Relaxed point defects in Nb4N3 (I4/mmm)

Each is one defect in a periodic cell, named by the atoms that it adds and removes. Nearby atoms may have rearranged, and its site needn't be the most stable one. Unless it was free, the lattice is the bulk crystal's, which may come from another functional.

O in place of one N atom (N29Nb40O), relaxed in r2SCAN:
70
Lattice="-4.3971 0 8.6096 -8.7942 4.3971 0 -6.5956 -6.5956 -4.3048" pbc="T T T"
N -6.594 -6.587 -4.29
Nb -8.869 -4.398 -2.269
Nb -13.109 -0.001 -2.265
O -6.593 -4.392 -2.15
N -13.191 -2.176 -2.153
N -10.965 0.01 -2.152
N -11.011 -4.403 -2.146
Nb -10.992 -2.195 -2.072
N -8.789 -2.22 -2.148
Nb -15.377 -2.278 -2.041
Nb -6.599 -2.109 -2.042
N -13.181 -4.397 0.005
Nb -10.984 -4.401 0.01
N -8.787 -4.396 -0.019
Nb -17.573 -2.197 0.002
Nb -13.2 -2.194 -0.002
Nb -8.78 -2.197 0.002
Nb -4.406 -2.198 0.005
N -13.193 0.001 -0.016
Nb -10.995 0.011 0.007
N -8.799 0.007 0.002
Nb -6.597 0.004 0.016
N -4.397 0.003 0.004
Nb -2.194 0.021 -0.005
Nb -8.794 2.209 -0.007
Nb -6.592 -4.393 0.051
N -10.989 -4.398 2.146
Nb -15.386 -2.209 2.069
Nb -10.99 -2.183 2.089
Nb -6.598 -2.178 2.068
Nb -10.992 2.234 2.073
Nb -6.604 2.231 2.072
Nb -13.19 -4.379 2.235
Nb -8.789 -4.398 2.213
N -17.583 -2.189 2.156
N -13.187 -2.196 2.155
N -8.792 -2.207 2.156
N -4.397 -2.213 2.16
N -15.381 0.007 2.168
Nb -13.178 -0.014 2.216
N -10.987 0.025 2.154
Nb -8.787 -0.018 2.234
N -6.58 0.024 2.16
Nb -4.369 -0.013 2.233
N -2.17 0.026 2.15
N -8.797 2.17 2.154
Nb -15.38 -4.392 4.303
Nb -10.994 -4.395 4.258
Nb -17.589 -2.187 4.307
N -15.387 -2.194 4.297
Nb -13.185 -2.213 4.311
N -10.987 -2.203 4.322
Nb -8.789 -2.206 4.307
N -6.589 -2.197 4.301
Nb -15.385 0.002 4.3
Nb -10.995 -0.007 4.299
Nb -6.585 -0.002 4.305
Nb -13.185 2.195 4.311
N -10.987 2.194 4.308
Nb -8.788 2.196 4.314
Nb -13.174 -0.026 6.375
Nb -8.792 -0.034 6.385
Nb -4.39 -0.015 6.391
N -8.816 -2.226 6.458
Nb -6.615 -2.183 6.539
N -10.983 0.036 6.461
N -6.59 0.016 6.453
N -13.201 2.18 6.457
Nb -10.994 2.22 6.537
N -8.791 2.177 6.461

Cu in place of one Nb atom (CuN30Nb39), relaxed in r2SCAN:
70
Lattice="-4.3971 0 8.6096 -8.7942 4.3971 0 -6.5956 -6.5956 -4.3048" pbc="T T T"
N -10.997 -4.392 -2.17
Nb -8.783 -4.429 -2.229
N -6.601 -4.385 -2.175
N -13.185 -2.201 -2.178
N -8.759 -2.221 -2.168
Nb -13.22 -0.038 -2.23
N -11.008 0.003 -2.163
Nb -10.949 -2.195 -2.099
Nb -6.585 -2.161 -2.07
Cu -15.378 -2.198 -1.461
Nb -10.993 -4.39 -0.01
N -8.793 -4.394 -0.005
Nb -6.589 -4.341 -0.011
Nb -13.134 -2.197 -0.012
Nb -8.775 -2.202 -0.003
Nb -4.414 -2.193 -0.006
N -13.183 0.005 -0.002
Nb -10.99 -0.012 -0.012
N -8.797 0.004 -0.004
Nb -6.604 0.008 -0.011
N -4.395 0.004 0.002
Nb -2.158 0.003 0.012
Nb -8.797 2.237 0.009
Nb -15.396 -2.198 2.045
N -17.593 -2.198 2.145
N -13.187 -2.206 2.136
Nb -10.977 -2.181 2.079
Nb -6.586 -2.163 2.081
N -4.384 -2.204 2.142
N -15.387 0.012 2.14
N -10.998 0.027 2.142
N -6.629 0.027 2.14
N -2.196 0.003 2.124
Nb -10.968 2.24 2.074
N -8.792 2.186 2.127
Nb -6.614 2.227 2.077
Nb -13.199 -4.393 2.233
N -10.995 -4.394 2.153
Nb -8.789 -4.42 2.225
N -8.782 -2.237 2.151
Nb -13.188 -0.015 2.231
Nb -8.811 -0.04 2.223
Nb -4.431 0.003 2.225
Nb -10.991 -4.437 4.317
Nb -17.627 -2.2 4.311
N -15.391 -2.203 4.276
Nb -13.185 -2.202 4.286
N -10.994 -2.202 4.309
Nb -8.804 -2.209 4.303
N -6.601 -2.205 4.296
Nb -15.386 -0.013 4.292
Nb -10.98 0.003 4.3
Nb -6.614 0.005 4.299
Nb -2.247 0.004 4.282
Nb -8.795 2.143 4.291
Nb -13.19 2.204 4.297
N -10.994 2.201 4.3
N -6.594 2.197 4.304
Nb -4.402 -0.003 6.33
Nb -13.205 -0.02 6.381
N -11.003 0.037 6.448
Nb -8.799 -0.026 6.385
N -8.795 2.19 6.441
N -8.795 -2.227 6.453
Nb -6.602 -2.196 6.51
N -6.597 0.004 6.462
N -13.192 2.191 6.458
Nb -10.986 2.223 6.534
N -4.397 -0.002 8.532
Nb -8.794 2.2 8.593

Cu in place of one N atom (CuN29Nb40), relaxed in r2SCAN:
70
Lattice="-4.3971 0 8.6096 -8.7942 4.3971 0 -6.5956 -6.5956 -4.3048" pbc="T T T"
Nb -8.764 -4.419 -2.26
Nb -13.207 -0.039 -2.272
N -10.991 -4.401 -2.166
N -10.996 0.023 -2.151
N -6.587 -4.377 -2.117
N -13.184 -2.208 -2.116
Nb -10.99 -2.189 -2.06
N -8.799 -2.221 -2.14
Nb -6.603 -2.179 -2.071
Nb -15.386 -2.192 -1.936
Nb -10.991 -4.38 -0.038
N -8.794 -4.401 0.003
Nb -6.599 -4.378 0.043
Nb -13.178 -2.203 0.042
Nb -8.8 -2.208 0.002
Nb -4.403 -2.226 -0.009
N -8.805 -0.068 0.008
N -13.202 -0.005 -0.022
Nb -11.022 -0.003 -0.004
Nb -6.588 -0.001 -0.013
N -4.461 -0.007 -0.001
Nb -2.377 -0.002 -0.003
Cu 0 0 0
Nb -8.799 2.02 -0.001
Nb -4.397 2.199 0
Nb -10.983 2.226 2.039
Nb -6.625 2.221 2.046
N -10.982 -4.382 2.124
N -17.575 -2.202 2.144
Nb -15.379 -2.182 2.06
Nb -10.999 -2.177 2.056
N -8.802 -2.224 2.149
Nb -6.603 -2.182 2.094
N -4.396 -2.214 2.127
N -6.598 0.019 2.123
N -13.189 -2.218 2.182
N -15.391 0.016 2.178
Nb -13.184 -0.016 2.211
N -10.985 0.026 2.156
Nb -8.788 -0.021 2.249
Nb -4.408 -0.016 2.245
N -2.212 0.004 2.161
N -8.805 2.184 2.181
Nb -13.162 -4.419 2.259
Nb -8.804 -4.424 2.266
Nb -10.988 -4.218 4.306
Nb -17.41 -2.197 4.308
N -15.326 -2.191 4.306
Nb -13.199 -2.198 4.318
Nb -8.765 -2.196 4.308
N -6.585 -2.193 4.327
N -10.982 -2.131 4.297
Nb -15.384 0.027 4.314
Nb -10.987 0.01 4.303
Nb -6.609 0.005 4.262
Nb -2.199 0 4.305
Nb -13.187 2.179 4.262
N -10.993 2.203 4.302
Nb -8.796 2.181 4.343
N -6.596 2.199 4.305
Nb -4.401 -0.007 6.241
Nb -13.184 -0.02 6.376
N -10.988 0.023 6.445
Nb -8.796 -0.01 6.365
N -6.602 0.009 6.42
N -13.2 2.178 6.421
N -8.791 -2.222 6.456
N -8.796 2.203 6.47
Nb -6.58 -2.159 6.576
Nb -11.023 2.22 6.565

Ru in place of one Nb atom (N30Nb39Ru), relaxed in r2SCAN:
70
Lattice="-4.3971 0 8.6096 -8.7942 4.3971 0 -6.5956 -6.5956 -4.3048" pbc="T T T"
Nb -10.966 -4.388 -4.292
N -10.978 -4.401 -2.162
Nb -8.749 -4.39 -2.206
N -6.587 -4.395 -2.186
N -13.188 -2.195 -2.154
N -8.788 -2.205 -2.159
Nb -13.213 -0.006 -2.213
N -11.002 0.013 -2.159
Nb -15.385 -2.193 -2.055
Nb -10.986 -2.189 -2.065
Nb -6.591 -2.202 -2.062
Nb -8.787 -6.59 0
Nb -10.994 -4.396 -0.045
N -8.789 -4.395 -0.002
Nb -13.188 -2.197 0.002
Nb -8.792 -2.2 0.003
Nb -4.404 -2.196 -0.011
N -13.184 0.005 0.01
Nb -10.989 -0.006 0.004
N -8.787 0.01 0
Nb -6.584 -0.005 -0.007
N -4.38 0.007 -0.002
Nb -2.167 0.006 -0.003
Nb -8.793 2.185 -0.002
Nb -6.588 -4.396 0.054
Nb -10.991 -2.202 2.049
Nb -15.389 -2.205 2.065
Nb -6.588 -2.179 2.066
N -2.194 0.015 2.145
Nb -10.99 2.218 2.062
N -8.793 2.19 2.148
Nb -6.604 2.21 2.062
Nb -13.159 -4.385 2.212
N -10.995 -4.397 2.201
Nb -8.837 -4.398 2.203
N -17.587 -2.187 2.164
N -13.187 -2.197 2.161
N -8.792 -2.207 2.164
N -4.391 -2.211 2.15
N -15.399 0.007 2.169
Nb -13.175 -0.008 2.241
N -10.986 0.012 2.162
Nb -8.789 -0.015 2.241
N -6.594 0.016 2.159
Nb -4.397 -0.017 2.239
N -10.987 -6.567 4.306
Ru -10.99 -4.394 4.313
Nb -17.613 -2.193 4.311
N -15.386 -2.197 4.305
Nb -13.159 -2.199 4.304
N -10.991 -2.22 4.3
Nb -8.82 -2.2 4.312
N -6.606 -2.202 4.306
Nb -15.411 -0.004 4.296
Nb -10.986 0.018 4.311
Nb -6.583 0 4.32
Nb -13.195 2.209 4.315
N -10.993 2.193 4.304
Nb -8.791 2.208 4.307
N -6.596 2.198 4.294
Nb -13.192 -0.018 6.371
Nb -8.794 -0.012 6.366
Nb -4.394 0.004 6.36
N -8.791 -2.207 6.45
Nb -6.589 -2.183 6.548
N -10.991 0.014 6.454
N -6.592 0.013 6.468
N -13.186 2.187 6.465
Nb -10.985 2.222 6.542
N -8.777 2.189 6.469

Ru in place of one N atom (N29Nb40Ru), relaxed in r2SCAN:
70
Lattice="-4.3971 0 8.6096 -8.7942 4.3971 0 -6.5956 -6.5956 -4.3048" pbc="T T T"
N -11.09 -4.403 -2.19
Nb -8.978 -4.396 -2.209
N -13.187 -2.209 -2.153
Nb -12.997 0.001 -2.177
Ru -6.588 -4.392 -2.15
Nb -15.402 -2.382 -2.118
Nb -10.991 -2.198 -2.083
N -8.793 -2.178 -2.148
Nb -6.579 -2.009 -2.107
N -10.885 0.006 -2.091
Nb -8.782 -6.584 -0.01
Nb -11.027 -4.398 -0.043
N -8.825 -4.395 0.011
Nb -13.212 -2.188 -0.007
Nb -8.765 -2.211 -0.004
Nb -4.401 -2.202 0.012
N -13.158 -0.001 0.046
Nb -10.961 -0.013 0.039
N -8.779 -0.012 0.005
Nb -6.587 -0.015 0.005
N -4.391 0.002 -0.002
Nb -2.195 0.003 -0.009
Nb -8.784 2.177 -0.018
Nb -6.592 -4.401 0.241
N -10.997 -4.393 2.013
Nb -15.381 -2.217 2.091
Nb -10.99 -2.175 2.064
Nb -6.595 -2.182 2.092
N -6.605 -0.002 2.147
N -2.224 -0.017 2.142
N -8.813 2.099 2.138
Nb -11.009 2.19 2.057
Nb -6.613 2.194 2.083
Nb -13.217 -4.39 2.222
Nb -8.793 -4.393 2.212
N -17.584 -2.178 2.155
N -13.183 -2.194 2.152
N -8.795 -2.214 2.165
N -4.395 -2.201 2.169
Nb -13.161 -0.001 2.249
N -10.984 -0.004 2.171
Nb -8.787 -0.038 2.238
Nb -4.414 -0.021 2.228
N -15.377 -0.002 2.308
Nb -10.995 -4.392 4.074
Nb -15.38 -4.387 4.286
Nb -17.6 -2.19 4.315
N -15.387 -2.194 4.312
Nb -13.173 -2.206 4.314
N -10.984 -2.164 4.272
Nb -8.793 -2.192 4.327
N -6.59 -2.193 4.32
Nb -10.985 0.028 4.295
Nb -6.601 -0.008 4.296
Nb -13.183 2.219 4.319
N -10.993 2.215 4.296
Nb -8.796 2.213 4.299
N -6.61 2.198 4.3
Nb -15.384 0.002 4.369
Nb -13.167 0.015 6.383
Nb -8.771 0.019 6.377
N -6.589 0.002 6.444
Nb -4.392 -0.019 6.361
N -8.798 2.206 6.444
N -8.765 -2.175 6.476
Nb -6.574 -2.18 6.543
N -10.965 0.102 6.453
N -13.172 2.207 6.461
Nb -10.983 2.237 6.531
N -13.19 4.367 8.566

As in place of one Nb atom (AsN30Nb39), relaxed in r2SCAN:
70
Lattice="-4.3971 0 8.6096 -8.7942 4.3971 0 -6.5956 -6.5956 -4.3048" pbc="T T T"
Nb -13.211 -0.043 -2.251
N -10.993 -4.393 -2.19
Nb -8.771 -4.421 -2.237
N -6.586 -4.283 -2.21
N -13.086 -2.201 -2.207
N -8.723 -2.222 -2.183
N -11.004 0.024 -2.181
Nb -10.9 -2.177 -2.133
Nb -6.579 -2.115 -2.112
As -15.384 -2.196 -0.509
Nb -6.584 -4.179 -0.053
Nb -12.969 -2.199 -0.061
Nb -10.991 -4.402 -0.03
N -8.801 -4.382 -0.008
Nb -8.776 -2.2 -0.014
Nb -4.402 -2.186 -0.024
N -13.164 0.022 -0.022
Nb -10.983 0.003 -0.028
N -8.789 0.019 -0.025
Nb -6.601 0.023 -0.037
N -4.384 0.014 -0.023
Nb -2.148 0.009 0.024
Nb -8.792 2.253 0.013
N -10.996 -4.393 2.142
N -8.788 -2.271 2.14
N -17.585 -2.195 2.12
Nb -15.386 -2.19 2.13
N -13.183 -2.218 2.1
Nb -10.987 -2.177 2.091
N -4.38 -2.217 2.123
Nb -6.581 -2.148 2.083
N -15.388 0.031 2.11
N -10.994 0.036 2.121
N -6.655 0.034 2.125
N -2.295 0.009 2.092
N -8.8 2.089 2.092
Nb -6.616 2.227 2.061
Nb -10.966 2.251 2.079
Nb -13.195 -4.395 2.238
Nb -8.792 -4.436 2.24
Nb -8.805 -0.083 2.183
Nb -13.189 -0.033 2.217
Nb -4.477 -0.011 2.173
Nb -2.41 0.004 4.236
Nb -8.796 1.983 4.247
Nb -15.385 -4.387 4.272
Nb -10.981 -4.45 4.323
Nb -17.632 -2.198 4.328
N -15.389 -2.201 4.322
Nb -13.176 -2.194 4.267
N -10.989 -2.21 4.293
Nb -8.795 -2.216 4.292
N -6.6 -2.211 4.289
Nb -15.381 -0.015 4.272
Nb -10.99 0.003 4.279
Nb -6.605 0.001 4.293
Nb -13.196 2.198 4.279
N -11.009 2.189 4.301
N -6.583 2.181 4.293
N -8.787 -2.226 6.438
Nb -13.206 -0.03 6.384
Nb -8.789 -0.024 6.385
Nb -4.393 -0.012 6.359
N -11 0.075 6.426
N -13.188 2.18 6.447
N -8.79 2.188 6.411
Nb -6.593 -2.173 6.495
N -6.585 0.015 6.462
Nb -10.981 2.243 6.549
N -4.393 0 8.568

As in place of one N atom (AsN29Nb40), relaxed in r2SCAN:
70
Lattice="-4.3971 0 8.6096 -8.7942 4.3971 0 -6.5956 -6.5956 -4.3048" pbc="T T T"
As -6.592 -6.593 -4.303
Nb -10.989 -4.395 -4.302
N -10.989 -4.399 -2.156
Nb -8.785 -4.401 -2.231
Nb -13.185 0.003 -2.228
N -6.588 -4.386 -2.148
N -13.179 -2.196 -2.141
Nb -10.979 -2.202 -2.068
N -8.78 -2.207 -2.145
Nb -6.591 -2.189 -2.059
N -10.986 -0.002 -2.147
Nb -15.382 -2.199 -1.833
N -13.187 -4.395 0.001
Nb -10.989 -4.386 -0.013
N -8.791 -4.402 0.001
Nb -6.594 -4.379 0.018
Nb -17.584 -2.197 0.002
Nb -13.185 -2.199 0.021
Nb -8.799 -2.216 0.003
Nb -4.413 -2.223 -0.003
N -8.816 -0.109 0.004
N -13.195 0.001 -0.003
Nb -11.02 -0.016 0.003
Nb -6.595 -0.022 -0.007
N -4.503 -0.003 0.007
Nb -2.417 -0.001 -0.007
Nb -8.8 1.976 -0.001
Nb -15.374 -2.198 2.053
Nb -10.985 -2.189 2.054
Nb -6.598 -2.199 2.094
N -4.398 -2.195 2.145
N -6.609 -0.001 2.137
N -2.207 0.002 2.144
Nb -10.993 2.207 2.071
Nb -6.6 2.201 2.08
Nb -13.179 -4.392 2.226
N -10.985 -4.385 2.154
Nb -8.788 -4.401 2.232
N -17.574 -2.194 2.165
N -13.171 -2.19 2.171
N -8.793 -2.207 2.152
N -15.381 -0.001 2.164
Nb -13.18 0.006 2.213
N -10.986 0.012 2.157
N -8.796 2.188 2.154
Nb -8.796 -0.007 2.252
Nb -4.407 -0.001 2.252
Nb -10.982 -4.17 4.309
Nb -17.362 -2.195 4.317
N -15.277 -2.192 4.298
Nb -13.185 -2.171 4.315
Nb -8.759 -2.179 4.303
N -6.584 -2.195 4.31
N -10.964 -2.085 4.302
Nb -15.367 0.028 4.31
Nb -10.981 0.022 4.307
Nb -6.595 0.004 4.286
Nb -13.186 2.183 4.291
N -10.989 2.208 4.304
Nb -8.79 2.192 4.321
Nb -4.397 0.001 6.141
Nb -13.189 -0.006 6.366
Nb -8.8 0.004 6.374
N -6.601 0.004 6.449
N -8.794 -2.193 6.453
Nb -6.595 -2.195 6.536
N -11 0.014 6.454
N -13.192 2.19 6.455
Nb -10.994 2.21 6.535
N -8.79 2.201 6.466

W in place of one Nb atom (N30Nb39W), relaxed in r2SCAN:
70
Lattice="-4.3971 0 8.6096 -8.7942 4.3971 0 -6.5956 -6.5956 -4.3048" pbc="T T T"
Nb -10.989 -4.395 -4.296
Nb -8.789 -4.396 -2.243
N -6.595 -4.396 -2.198
N -13.192 -2.194 -2.154
N -8.794 -2.204 -2.155
Nb -13.196 -0.004 -2.25
N -10.996 0.007 -2.158
N -10.989 -4.4 -2.13
Nb -15.389 -2.21 -2.064
Nb -10.992 -2.196 -2.07
Nb -6.596 -2.185 -2.068
N -13.19 -4.399 0.012
Nb -10.993 -4.399 0.021
N -8.794 -4.397 0
Nb -6.596 -4.395 -0.021
Nb -13.191 -2.199 0
Nb -8.795 -2.196 -0.001
Nb -4.399 -2.196 -0.002
N -13.192 0.002 -0.012
Nb -10.993 0.004 0
N -8.793 0.014 0.001
Nb -6.594 0.005 0.001
N -4.394 0.002 0.003
Nb -2.194 0.018 0
Nb -8.792 2.206 0
Nb -15.39 -2.201 2.07
Nb -10.994 -2.187 2.064
Nb -6.6 -2.191 2.07
N -15.393 0.002 2.13
Nb -10.994 2.21 2.069
Nb -6.597 2.208 2.077
Nb -13.187 -4.393 2.25
N -10.994 -4.398 2.198
Nb -8.799 -4.398 2.243
N -17.589 -2.193 2.155
N -13.191 -2.203 2.154
N -8.798 -2.206 2.152
N -4.4 -2.207 2.151
Nb -13.19 -0.01 2.228
N -10.992 0.01 2.154
Nb -8.792 -0.011 2.236
N -6.593 0.009 2.154
Nb -4.393 -0.007 2.235
N -2.195 0.007 2.153
N -8.795 2.188 2.151
N -10.991 -6.551 4.306
W -10.993 -4.397 4.305
Nb -17.593 -2.183 4.305
N -15.39 -2.199 4.305
Nb -13.187 -2.214 4.305
N -10.994 -2.244 4.303
Nb -8.799 -2.217 4.304
N -6.599 -2.201 4.302
Nb -15.394 -0.002 4.296
Nb -10.995 -0.007 4.305
Nb -6.594 -0.003 4.307
Nb -13.192 2.194 4.304
N -10.993 2.184 4.304
Nb -8.794 2.194 4.305
Nb -10.992 4.395 4.306
Nb -13.192 -0.01 6.376
Nb -8.792 -0.011 6.377
Nb -4.397 -0.014 6.373
N -8.797 -2.207 6.454
Nb -6.598 -2.188 6.537
N -10.991 0.011 6.457
N -6.593 0.009 6.46
N -13.193 2.188 6.457
Nb -10.992 2.209 6.538
N -8.791 2.191 6.462

W in place of one N atom (N29Nb40W), relaxed in r2SCAN:
70
Lattice="-4.3971 0 8.6096 -8.7942 4.3971 0 -6.5956 -6.5956 -4.3048" pbc="T T T"
Nb -9.284 -4.469 -3.174
N -11.131 -4.387 -2.16
N -8.735 -2.443 -2.195
Nb -15.276 -2.29 -2.159
Nb -6.473 -2.11 -2.16
N -13.112 -2.174 -2.139
Nb -10.903 -2.199 -2.066
Nb -13.311 0 -2.15
N -11.026 0.011 -2.091
W -7.57 -4.379 -1.611
Nb -2.141 -0.179 -0.112
Nb -8.719 -6.543 -0.035
N -13.165 -4.396 0.045
Nb -10.979 -4.399 -0.001
Nb -13.133 -2.222 0.011
Nb -8.709 -2.233 -0.009
Nb -4.372 -2.146 0.019
Nb -10.925 -0.027 0.006
N -8.751 -0.023 0.021
Nb -6.585 -0.01 -0.016
N -4.418 0.006 -0.002
Nb -8.754 2.167 -0.022
N -8.829 -4.386 0.099
N -13.037 0.006 0.063
Nb -6.267 -4.384 0.345
N -10.99 -4.404 2.126
Nb -15.354 -2.227 2.127
N -13.136 -2.208 2.142
Nb -10.942 -2.178 2.079
N -17.566 -2.132 2.141
N -6.579 0.041 2.129
N -2.183 0.146 2.069
N -8.834 2.101 2.112
Nb -6.667 2.234 2.136
Nb -10.969 2.29 2.092
N -8.748 -2.222 2.164
N -4.347 -2.194 2.167
Nb -6.554 -2.147 2.169
Nb -8.774 -0.078 2.229
N -10.952 0.06 2.156
Nb -13.203 -4.388 2.332
Nb -8.763 -4.37 2.27
Nb -13.108 -0.002 2.318
Nb -4.369 0.007 2.283
N -15.364 0.013 2.358
Nb -13.161 -2.067 4.245
Nb -10.919 -4.392 4.262
N -15.442 -2.163 4.315
N -10.974 -2.172 4.281
Nb -8.767 -2.213 4.333
Nb -17.606 -2.131 4.325
Nb -10.944 0.026 4.295
Nb -6.571 0.008 4.285
Nb -13.161 2.22 4.311
N -10.953 2.229 4.284
Nb -8.763 2.199 4.258
N -6.57 -2.191 4.356
Nb -15.383 -0.01 4.407
Nb -13.17 -0.113 6.422
Nb -8.776 -0.014 6.4
N -6.577 0.012 6.401
Nb -4.369 -0.034 6.375
N -10.991 0.09 6.436
N -8.801 2.175 6.362
N -8.718 -2.209 6.479
Nb -6.537 -2.202 6.528
N -13.17 2.109 6.456
Nb -11.031 2.292 6.452
Nb -9.142 2.246 8.421
N -13.187 4.365 8.576

Hf in place of one Nb atom (HfN30Nb39), relaxed in r2SCAN:
70
Lattice="-4.3971 0 8.6096 -8.7942 4.3971 0 -6.5956 -6.5956 -4.3048" pbc="T T T"
Nb -10.992 -4.396 -4.304
Nb -8.804 -4.377 -2.229
N -8.791 -2.18 -2.152
Nb -13.182 0.023 -2.232
N -10.984 -0.014 -2.151
N -10.993 -4.398 -2.149
N -6.595 -4.403 -2.144
Hf -15.389 -2.199 -2.124
N -13.189 -2.196 -2.145
Nb -10.996 -2.209 -2.085
Nb -6.591 -2.218 -2.079
Nb -10.992 -4.396 0
N -8.799 -4.395 0.002
Nb -6.597 -4.369 0.027
Nb -13.158 -2.202 0.024
Nb -8.785 -2.2 0.002
Nb -4.4 -2.202 0.002
N -13.187 0.002 0
Nb -10.992 -0.009 -0.002
N -8.794 -0.006 -0.008
Nb -6.595 -0.001 0.001
N -4.403 0.001 -0.011
Nb -2.217 -0.004 -0.005
Nb -8.794 2.181 -0.009
N -10.992 -4.4 2.148
Nb -15.391 -2.202 2.06
Nb -10.995 -2.211 2.064
Nb -6.601 -2.213 2.061
Nb -11.003 2.174 2.073
Nb -6.586 2.179 2.076
Nb -13.189 -4.398 2.231
Nb -8.793 -4.391 2.228
N -17.585 -2.198 2.16
N -13.192 -2.19 2.164
N -8.796 -2.189 2.155
N -4.406 -2.185 2.156
N -15.387 -0.01 2.168
Nb -13.185 0.016 2.226
N -10.993 -0.021 2.154
Nb -8.798 0.018 2.222
N -6.599 -0.019 2.156
Nb -4.393 0.009 2.218
N -2.201 -0.002 2.158
N -8.794 2.204 2.158
Nb -10.993 -4.38 4.301
Nb -17.57 -2.197 4.302
N -15.384 -2.197 4.293
Nb -13.191 -2.195 4.305
N -10.992 -2.192 4.298
Nb -8.791 -2.196 4.306
N -6.596 -2.198 4.297
Nb -15.389 0.004 4.308
Nb -10.992 0.002 4.308
Nb -6.607 0.001 4.307
Nb -2.23 0 4.327
Nb -13.194 2.206 4.306
N -10.999 2.197 4.305
Nb -8.794 2.169 4.33
N -6.591 2.193 4.308
Nb -13.186 0.013 6.377
Nb -8.797 0.014 6.369
Nb -4.395 0.004 6.4
N -8.794 -2.178 6.46
Nb -6.599 -2.213 6.529
N -10.991 -0.01 6.458
N -6.599 -0.008 6.454
N -13.194 2.205 6.451
Nb -10.994 2.194 6.531
N -8.794 2.204 6.469
N -4.395 0 8.608

Hf in place of one N atom (HfN29Nb40), relaxed in r2SCAN:
70
Lattice="-4.3971 0 8.6096 -8.7942 4.3971 0 -6.5956 -6.5956 -4.3048" pbc="T T T"
Nb -9.409 -4.837 -3.557
N -11.06 -4.419 -2.2
Nb -13.282 -0.008 -2.152
Nb -15.295 -2.274 -2.122
N -13.095 -2.182 -2.119
Nb -10.874 -2.246 -2.077
Nb -6.403 -2.032 -2.137
N -11.007 -0.047 -2.078
N -8.646 -2.165 -2.039
Hf -7.94 -4.243 -1.769
Nb -2.018 -0.349 -0.175
N -13.151 -4.392 0.039
Nb -10.956 -4.4 -0.002
Nb -17.525 -2.172 0.001
Nb -13.142 -2.21 0.024
Nb -4.365 -2.161 0.034
Nb -10.937 -0.008 0.03
N -8.727 -0.013 0.02
Nb -6.541 0.026 0.013
N -4.319 0.078 0.03
Nb -8.715 2.141 0.012
Nb -8.764 -2.167 0.093
N -13.075 0.015 0.052
N -8.778 -4.391 0.156
Nb -6.378 -4.386 0.226
N -11.001 -4.409 2.148
Nb -15.337 -2.198 2.096
Nb -10.964 -2.196 2.09
Nb -6.528 -2.148 2.117
N -2.157 0.102 2.115
N -8.795 2.119 2.132
Nb -10.949 2.246 2.108
N -13.149 -2.213 2.226
N -8.743 -2.209 2.226
N -4.334 -2.23 2.17
N -17.548 -2.119 2.168
Nb -8.77 -0.057 2.241
N -10.964 0.027 2.176
N -6.582 0.039 2.151
Nb -6.626 2.232 2.151
Nb -13.212 -4.373 2.276
Nb -8.762 -4.368 2.281
N -15.359 0.024 2.305
Nb -13.143 -0.04 2.267
Nb -4.393 -0.029 2.314
Nb -10.925 -4.388 4.301
N -10.969 -2.169 4.297
Nb -8.77 -2.2 4.344
N -6.578 -2.181 4.305
N -15.437 -2.117 4.312
Nb -10.96 0.017 4.306
Nb -6.56 0.01 4.298
Nb -13.167 2.197 4.3
N -10.951 2.209 4.266
Nb -8.751 2.203 4.273
Nb -13.173 -2.203 4.388
Nb -17.629 -2.085 4.353
Nb -15.394 0 4.402
Nb -13.151 -0.018 6.414
Nb -8.771 -0.026 6.412
N -6.557 -0.022 6.391
Nb -4.334 -0.02 6.36
N -8.842 2.187 6.351
Nb -11.087 2.304 6.398
Nb -6.529 -2.272 6.47
N -8.68 -2.223 6.493
N -10.983 0.134 6.456
N -13.187 2.168 6.468
Nb -9.235 2.384 8.367
N -13.141 4.34 8.582
